Relaxed structures: F-43m YNiBi(110) on F-43m HfPdSn(110)

1 cell of YNiBi(110) on 1 of HfPdSn(110), with [1-10] along [1-10]; the film is strained by −2.0% and −2.0% in the plane and +1.5% along its normal. The learned potential PET-MAD placed the film on the substrate, for up to three pairs of terminations. DFT then relaxed up to 6 Å on each side of the interface, with the rest of the substrate held and the rest of the film rigid, and the same atoms of each slab alone.

The interface (10 Bi, 10 Hf, 10 Ni, 10 Pd, 10 Sn and 10 Y atoms), relaxed in r2SCAN+rVV10:
60
Lattice="4.4555 0 0 0 6.301 0 0 0 57.6" pbc="T T F"
Sn 2.23 6.199 7.107
Pd 0.001 1.553 7.387
Hf 2.232 3.116 7.419
Hf 0.002 0.003 9.488
Sn 0 3.163 9.539
Pd 2.227 4.73 9.563
Sn 2.228 0 11.765
Pd 0 1.575 11.765
Hf 2.228 3.151 11.765
Hf 0 0 13.993
Sn 0 3.151 13.993
Pd 2.228 4.726 13.993
Sn 2.228 0 16.221
Pd 0 1.575 16.221
Hf 2.228 3.151 16.221
Hf 0 0 18.448
Sn 0 3.151 18.448
Pd 2.228 4.726 18.448
Sn 2.228 0 20.676
Pd 0 1.575 20.676
Hf 2.228 3.151 20.676
Sn 0 3.15 22.904
Pd 2.228 4.724 22.9
Hf 0 6.299 22.9
Sn 2.229 0.012 25.112
Pd 0.001 1.571 25.129
Hf 2.229 3.148 25.134
Pd 2.229 4.735 27.287
Hf 0.001 0.009 27.374
Sn 0.001 3.109 27.379
Ni 0.001 1.445 29.495
Y 2.229 3.057 29.63
Bi 2.229 6.229 29.665
Bi 0.002 3.048 31.921
Ni 2.23 4.632 31.937
Y 0.002 6.215 31.939
Ni 0.002 1.474 34.226
Y 2.23 3.063 34.229
Bi 2.23 6.2 34.234
Bi 0.003 3.048 36.531
Ni 2.229 4.623 36.533
Y 0.002 6.215 36.533
Ni 0.001 1.473 38.839
Y 2.229 3.064 38.839
Bi 2.23 6.198 38.837
Bi 0.003 3.048 41.143
Ni 2.229 4.623 41.145
Y 0.002 6.215 41.145
Bi 2.23 6.198 43.449
Ni 0.001 1.473 43.451
Y 2.229 3.064 43.451
Bi 0.003 3.048 45.755
Ni 2.229 4.623 45.757
Y 0.002 6.215 45.757
Ni 0.001 1.472 48.086
Y 2.229 3.062 48.082
Bi 2.228 6.211 48.05
Ni 2.229 4.551 50.174
Y 4.453 6.212 50.339
Bi 0.004 3.07 50.505

The strained slab of F-43m YNiBi(110) alone (10 Bi, 10 Ni and 10 Y atoms), relaxed in r2SCAN+rVV10:
30
Lattice="4.4555 0 0 0 6.301 0 0 0 34.56" pbc="T T F"
Bi 2.232 6.163 6.721
Y 2.232 3.019 6.97
Ni 0.004 1.424 7.118
Bi 0.005 3.075 9.227
Ni 2.232 4.58 9.21
Y 0.004 6.225 9.183
Ni 0.005 1.476 11.528
Y 2.233 3.054 11.521
Bi 2.232 6.192 11.507
Bi 0.005 3.049 13.818
Ni 2.232 4.625 13.82
Y 0.004 6.216 13.82
Ni 0.004 1.474 16.126
Y 2.232 3.065 16.126
Bi 2.233 6.199 16.125
Bi 0.005 3.049 18.43
Ni 2.232 4.625 18.432
Y 0.004 6.216 18.432
Ni 0.004 1.474 20.738
Y 2.232 3.065 20.738
Bi 2.233 6.199 20.736
Bi 0.005 3.049 23.043
Ni 2.232 4.625 23.044
Y 0.004 6.216 23.044
Bi 2.23 6.212 25.337
Ni 0.004 1.473 25.373
Y 2.232 3.063 25.369
Ni 2.232 4.552 27.461
Y 0 6.214 27.626
Bi 0.007 3.071 27.792
